Relaxed structures: Pnma SnSe(100) on Pnma BaCu2Se2(101)

3 cells of SnSe(100) on 1 of BaCu2Se2(101), with [010] along [010]; the film is strained by +3.8% and +1.5% in the plane and −1.7% along its normal. The learned potential PET-MAD placed the film on the substrate, for up to three pairs of terminations. DFT then relaxed up to 6 Å on each side of the interface, with the rest of the substrate held and the rest of the film rigid, and the same atoms of each slab alone.

The interface (16 Ba, 32 Cu, 56 Se and 24 Sn atoms), relaxed in r2SCAN+rVV10:
128
Lattice="4.1754 0 0 0 14.3544 0 0 0 64" pbc="T T F"
Se 1.056 13.935 7.201
Se 3.129 6.117 7.513
Cu 3.143 0.477 7.903
Ba 1.041 3.623 8.064
Cu 3.129 8.216 8.629
Cu 1.04 6.743 8.727
Ba 3.129 11.834 9.07
Se 1.045 9.258 9.446
Cu 1.048 0.374 9.508
Se 3.131 1.86 9.921
Se 1.043 5.265 10.756
Cu 3.131 4.032 10.992
Se 1.043 13.001 11.248
Cu 1.044 10.412 11.646
Ba 3.129 7.47 11.706
Cu 3.131 12.97 12.512
Ba 1.044 1.601 12.567
Se 3.131 10.409 12.966
Cu 1.044 5.1 13.296
Se 3.131 3.861 13.523
Se 1.044 7.348 14.311
Se 3.131 14.252 14.619
Cu 3.131 8.717 14.81
Ba 1.044 11.634 15.093
Cu 3.131 2.238 15.427
Cu 1.044 0.56 15.917
Ba 3.131 5.519 16.251
Cu 1.044 8.435 16.535
Se 1.044 2.9 16.725
Se 3.131 9.804 17.034
Se 1.044 13.291 17.822
Cu 3.131 12.053 18.049
Se 1.044 6.743 18.378
Ba 3.131 1.198 18.777
Cu 1.044 4.182 18.833
Cu 3.131 6.669 19.635
Ba 1.044 9.654 19.691
Se 3.131 4.108 20.089
Cu 1.044 13.153 20.419
Se 3.131 11.915 20.646
Se 1.044 1.047 21.434
Se 3.131 7.951 21.743
Cu 3.131 2.416 21.933
Ba 1.044 5.332 22.217
Cu 3.131 10.291 22.551
Cu 1.044 8.613 23.041
Ba 3.131 13.572 23.375
Cu 1.044 2.134 23.658
Se 1.044 10.953 23.849
Se 3.131 3.503 24.157
Se 1.044 6.99 24.945
Cu 3.131 5.751 25.172
Se 1.044 0.442 25.502
Ba 3.131 9.251 25.901
Cu 1.044 12.235 25.956
Cu 3.131 0.368 26.759
Ba 1.044 3.352 26.814
Se 3.131 12.161 27.213
Cu 1.044 6.851 27.543
Se 3.131 5.613 27.77
Se 1.044 9.1 28.558
Se 3.131 1.65 28.866
Cu 3.131 10.469 29.057
Ba 1.044 13.385 29.34
Cu 3.131 3.993 29.65
Cu 1.044 2.309 30.114
Ba 3.131 7.267 30.545
Cu 1.043 10.154 30.795
Se 1.043 4.634 30.894
Se 3.131 11.578 31.278
Se 1.044 0.689 32.013
Cu 3.131 13.835 32.359
Se 1.042 8.553 32.706
Ba 3.131 2.946 32.98
Cu 1.043 5.866 33
Ba 1.042 11.42 33.872
Cu 3.13 8.356 34.048
Se 3.131 5.92 34.086
Cu 1.04 0.423 34.556
Se 3.129 13.541 34.942
Se 1.046 2.571 35.654
Sn 3.13 4.879 36.607
Sn 3.127 9.115 36.608
Sn 3.133 1.078 36.948
Se 1.042 6.675 37.046
Se 1.04 10.858 37.079
Se 3.128 8.65 39.334
Se 3.126 13.39 39.382
Se 3.127 3.84 39.554
Sn 1.041 6.869 39.724
Sn 1.038 11.671 39.775
Sn 1.04 2.251 40.266
Sn 3.129 0.667 42.376
Sn 3.129 5.452 42.376
Sn 3.129 10.236 42.376
Se 1.038 3.666 42.733
Se 1.038 8.45 42.733
Se 1.038 13.235 42.733
Se 3.125 1.274 45.08
Se 3.125 6.059 45.08
Se 3.125 10.844 45.08
Sn 1.038 3.063 45.435
Sn 1.038 7.848 45.435
Sn 1.038 12.632 45.435
Sn 3.12 4.335 48.024
Sn 3.12 9.12 48.024
Sn 3.12 13.905 48.024
Se 1.035 1.336 48.388
Se 1.035 6.121 48.388
Se 1.035 10.905 48.388
Se 3.123 3.723 50.725
Se 3.123 8.508 50.725
Se 3.123 13.293 50.725
Sn 1.036 1.937 51.09
Sn 1.036 6.722 51.09
Sn 1.036 11.507 51.09
Sn 3.119 0.696 53.796
Sn 3.119 5.481 53.796
Sn 3.119 10.266 53.796
Se 1.029 3.659 54.095
Se 1.029 8.444 54.095
Se 1.029 13.229 54.095
Se 3.121 1.27 56.473
Se 3.121 6.054 56.473
Se 3.121 10.839 56.473
Sn 1.031 3.101 56.764
Sn 1.031 7.886 56.764
Sn 1.031 12.671 56.764

The strained slab of Pnma SnSe(100) alone (24 Se and 24 Sn atoms), relaxed in r2SCAN+rVV10:
48
Lattice="4.1754 0 0 0 14.3544 0 0 0 33.6" pbc="T T F"
Sn 3.126 4.272 6.813
Sn 3.126 9.056 6.813
Sn 3.126 13.841 6.813
Se 1.038 1.31 7.098
Se 1.038 6.095 7.098
Se 1.038 10.88 7.098
Se 3.126 3.704 9.468
Se 3.126 8.489 9.468
Se 3.126 13.274 9.468
Sn 1.038 1.88 9.78
Sn 1.038 6.665 9.78
Sn 1.038 11.449 9.78
Sn 3.131 0.65 12.444
Sn 3.131 5.435 12.444
Sn 3.131 10.22 12.444
Se 1.04 3.649 12.802
Se 1.04 8.434 12.802
Se 1.04 13.219 12.802
Se 3.127 1.258 15.149
Se 3.127 6.043 15.149
Se 3.127 10.827 15.149
Sn 1.04 3.046 15.504
Sn 1.04 7.831 15.504
Sn 1.04 12.616 15.504
Sn 3.121 4.319 18.093
Sn 3.121 9.104 18.093
Sn 3.121 13.889 18.093
Se 1.036 1.319 18.457
Se 1.036 6.104 18.457
Se 1.036 10.889 18.457
Se 3.125 3.707 20.794
Se 3.125 8.492 20.794
Se 3.125 13.277 20.794
Sn 1.037 1.921 21.16
Sn 1.037 6.706 21.16
Sn 1.037 11.49 21.16
Sn 3.12 0.68 23.865
Sn 3.12 5.465 23.865
Sn 3.12 10.249 23.865
Se 1.03 3.643 24.164
Se 1.03 8.428 24.164
Se 1.03 13.212 24.164
Se 3.122 1.253 26.542
Se 3.122 6.038 26.542
Se 3.122 10.823 26.542
Sn 1.032 3.085 26.833
Sn 1.032 7.87 26.833
Sn 1.032 12.655 26.833

The interface (16 Ba, 32 Cu, 56 Se and 24 Sn atoms), relaxed in r2SCAN+rVV10:
128
Lattice="4.1754 0 0 0 14.3544 0 0 0 64" pbc="T T F"
Se 1.04 11.681 7.051
Se 1.054 5.332 7.386
Cu 3.125 10.805 7.794
Ba 3.13 13.867 8.242
Cu 1.041 3.328 8.54
Cu 3.14 5.089 8.586
Ba 1.041 7.904 9.119
Se 3.129 2.401 9.387
Cu 1.042 11.436 9.613
Se 3.131 10.132 10.085
Se 1.045 13.659 10.792
Se 3.131 6.225 11.038
Cu 3.135 0.751 11.267
Ba 1.043 3.608 11.633
Cu 3.13 8.49 12.006
Cu 1.044 6.862 12.41
Ba 3.131 11.82 12.744
Cu 1.044 0.382 13.028
Se 1.044 9.201 13.218
Se 3.131 1.751 13.527
Se 1.044 5.238 14.315
Cu 3.131 4 14.542
Se 1.044 13.045 14.872
Ba 3.131 7.499 15.271
Cu 1.044 10.483 15.326
Cu 3.131 12.97 16.128
Ba 1.044 1.601 16.184
Se 3.131 10.409 16.583
Cu 1.044 5.1 16.912
Se 3.131 3.861 17.14
Se 1.044 7.348 17.927
Se 3.131 14.252 18.236
Cu 3.131 8.717 18.426
Ba 1.044 11.634 18.71
Cu 3.131 2.238 19.044
Cu 1.044 0.56 19.534
Ba 3.131 5.519 19.868
Cu 1.044 8.435 20.151
Se 1.044 2.9 20.342
Se 3.131 9.804 20.65
Se 1.044 13.291 21.438
Cu 3.131 12.053 21.665
Se 1.044 6.743 21.995
Ba 3.131 1.198 22.394
Cu 1.044 4.182 22.45
Cu 3.131 6.669 23.252
Ba 1.044 9.654 23.307
Se 3.131 4.108 23.706
Cu 1.044 13.153 24.036
Se 3.131 11.915 24.263
Se 1.044 1.047 25.051
Se 3.131 7.951 25.36
Cu 3.131 2.416 25.55
Ba 1.044 5.332 25.834
Cu 3.131 10.291 26.167
Cu 1.044 8.613 26.657
Ba 3.131 13.572 26.991
Cu 1.044 2.134 27.275
Se 1.044 10.953 27.465
Se 3.131 3.503 27.774
Se 1.044 6.99 28.562
Cu 3.131 5.751 28.789
Se 1.044 0.442 29.119
Ba 3.131 9.251 29.518
Cu 1.044 12.235 29.573
Cu 3.131 0.378 30.459
Ba 1.043 3.325 30.466
Se 3.131 12.187 30.841
Cu 1.043 6.788 31.103
Se 3.131 5.584 31.326
Se 1.044 9 32.081
Cu 3.132 10.429 32.566
Se 3.13 1.573 32.683
Ba 1.043 13.38 33.108
Cu 3.13 3.98 33.259
Cu 1.042 2.427 33.856
Ba 3.13 7.331 34.032
Cu 1.043 10.234 34.175
Se 1.042 4.781 34.288
Se 3.13 11.405 34.727
Sn 1.035 1.57 36.5
Sn 1.037 9.612 36.623
Se 3.123 14.124 36.602
Sn 1.037 5.655 37.058
Se 3.124 3.864 37.322
Se 3.124 8.102 37.495
Se 1.036 11.235 38.715
Sn 3.124 13.051 39.099
Se 1.037 1.468 39.285
Se 1.036 5.93 39.92
Sn 3.124 3.181 39.95
Sn 3.124 7.683 40.286
Sn 1.038 4.359 42.595
Sn 1.038 9.144 42.595
Sn 1.038 13.929 42.595
Se 3.122 1.361 42.952
Se 3.122 6.145 42.952
Se 3.122 10.93 42.952
Se 1.034 3.752 45.299
Se 1.034 8.537 45.299
Se 1.034 13.322 45.299
Sn 3.123 1.963 45.655
Sn 3.123 6.748 45.655
Sn 3.123 11.533 45.655
Sn 1.029 0.691 48.244
Sn 1.029 5.476 48.244
Sn 1.029 10.26 48.244
Se 3.119 3.69 48.608
Se 3.119 8.475 48.608
Se 3.119 13.26 48.608
Se 1.032 1.303 50.945
Se 1.032 6.088 50.945
Se 1.032 10.872 50.945
Sn 3.12 3.089 51.31
Sn 3.12 7.874 51.31
Sn 3.12 12.659 51.31
Sn 1.028 4.33 54.016
Sn 1.028 9.115 54.016
Sn 1.028 13.9 54.016
Se 3.113 1.367 54.315
Se 3.113 6.152 54.315
Se 3.113 10.937 54.315
Se 1.03 3.756 56.693
Se 1.03 8.541 56.693
Se 1.03 13.326 56.693
Sn 3.115 1.925 56.984
Sn 3.115 6.71 56.984
Sn 3.115 11.494 56.984

The interface (16 Ba, 32 Cu, 56 Se and 24 Sn atoms), relaxed in r2SCAN+rVV10:
128
Lattice="4.1754 0 0 0 14.3544 0 0 0 64.8" pbc="T T F"
Se 1.048 4.596 6.676
Cu 3.134 5.086 7.538
Ba 1.041 7.758 7.649
Se 3.13 10.173 8.282
Cu 1.043 11.342 8.509
Se 1.047 13.693 9.145
Se 3.133 6.285 9.69
Cu 3.135 0.284 9.865
Ba 1.044 3.599 9.874
Cu 3.128 8.693 10.306
Cu 1.044 6.883 10.912
Ba 3.13 11.788 11.206
Cu 1.043 0.345 11.449
Se 1.043 9.238 11.63
Se 3.132 1.825 11.781
Se 1.044 5.238 12.715
Cu 3.131 4 12.943
Se 1.044 13.045 13.272
Ba 3.131 7.499 13.671
Cu 1.044 10.483 13.727
Cu 3.131 12.97 14.529
Ba 1.044 1.601 14.585
Se 3.131 10.409 14.983
Cu 1.044 5.1 15.313
Se 3.131 3.861 15.54
Se 1.044 7.348 16.328
Se 3.131 14.252 16.637
Cu 3.131 8.717 16.827
Ba 1.044 11.634 17.111
Cu 3.131 2.238 17.445
Cu 1.044 0.56 17.935
Ba 3.131 5.519 18.269
Cu 1.044 8.435 18.552
Se 1.044 2.9 18.742
Se 3.131 9.804 19.051
Se 1.044 13.291 19.839
Cu 3.131 12.053 20.066
Se 1.044 6.743 20.396
Ba 3.131 1.198 20.795
Cu 1.044 4.182 20.85
Cu 3.131 6.669 21.653
Ba 1.044 9.654 21.708
Se 3.131 4.108 22.107
Cu 1.044 13.153 22.437
Se 3.131 11.915 22.664
Se 1.044 1.047 23.452
Se 3.131 7.951 23.761
Cu 3.131 2.416 23.951
Ba 1.044 5.332 24.234
Cu 3.131 10.291 24.568
Cu 1.044 8.613 25.058
Ba 3.131 13.572 25.392
Cu 1.044 2.134 25.676
Se 1.044 10.953 25.866
Se 3.131 3.503 26.175
Se 1.044 6.99 26.963
Cu 3.131 5.751 27.19
Se 1.044 0.442 27.52
Ba 3.131 9.251 27.918
Cu 1.044 12.235 27.974
Cu 3.131 0.368 28.776
Ba 1.044 3.352 28.832
Se 3.131 12.161 29.23
Cu 1.044 6.851 29.56
Se 3.131 5.613 29.788
Se 1.044 9.086 30.637
Se 3.128 1.644 30.872
Cu 3.13 10.581 31.095
Ba 1.042 13.458 31.338
Cu 3.132 3.972 31.709
Cu 1.036 2.22 32.272
Ba 3.131 7.324 32.425
Cu 1.04 10.581 32.641
Se 1.044 4.587 32.905
Se 3.128 11.47 33.408
Cu 3.128 13.84 34.077
Se 1.04 0.662 34.209
Cu 1.041 5.966 34.9
Ba 3.128 3.047 35.138
Se 3.129 6.808 35.496
Sn 3.126 0.317 37.706
Se 1.038 3.65 37.765
Sn 3.127 9.82 37.924
Se 1.038 12.899 38.029
Sn 3.126 5.739 38.12
Se 1.039 8.057 38.501
Se 3.126 1.068 40.306
Sn 1.038 2.922 40.476
Se 3.126 10.638 40.541
Sn 1.039 12.455 40.784
Se 3.129 5.781 41.007
Sn 1.041 7.573 41.298
Sn 3.132 4.154 43.674
Sn 3.132 8.939 43.674
Sn 3.132 13.724 43.674
Se 1.04 1.156 44.031
Se 1.04 5.941 44.031
Se 1.04 10.725 44.031
Se 3.128 3.547 46.378
Se 3.128 8.332 46.378
Se 3.128 13.117 46.378
Sn 1.041 1.758 46.734
Sn 1.041 6.543 46.734
Sn 1.041 11.328 46.734
Sn 3.122 0.486 49.323
Sn 3.122 5.271 49.323
Sn 3.122 10.055 49.323
Se 1.037 3.485 49.687
Se 1.037 8.27 49.687
Se 1.037 13.055 49.687
Se 3.126 1.098 52.024
Se 3.126 5.883 52.024
Se 3.126 10.668 52.024
Sn 1.038 2.884 52.389
Sn 1.038 7.669 52.389
Sn 1.038 12.454 52.389
Sn 3.121 4.125 55.095
Sn 3.121 8.91 55.095
Sn 3.121 13.695 55.095
Se 1.031 1.162 55.394
Se 1.031 5.947 55.394
Se 1.031 10.732 55.394
Se 3.123 3.551 57.772
Se 3.123 8.336 57.772
Se 3.123 13.121 57.772
Sn 1.033 1.72 58.063
Sn 1.033 6.505 58.063
Sn 1.033 11.289 58.063
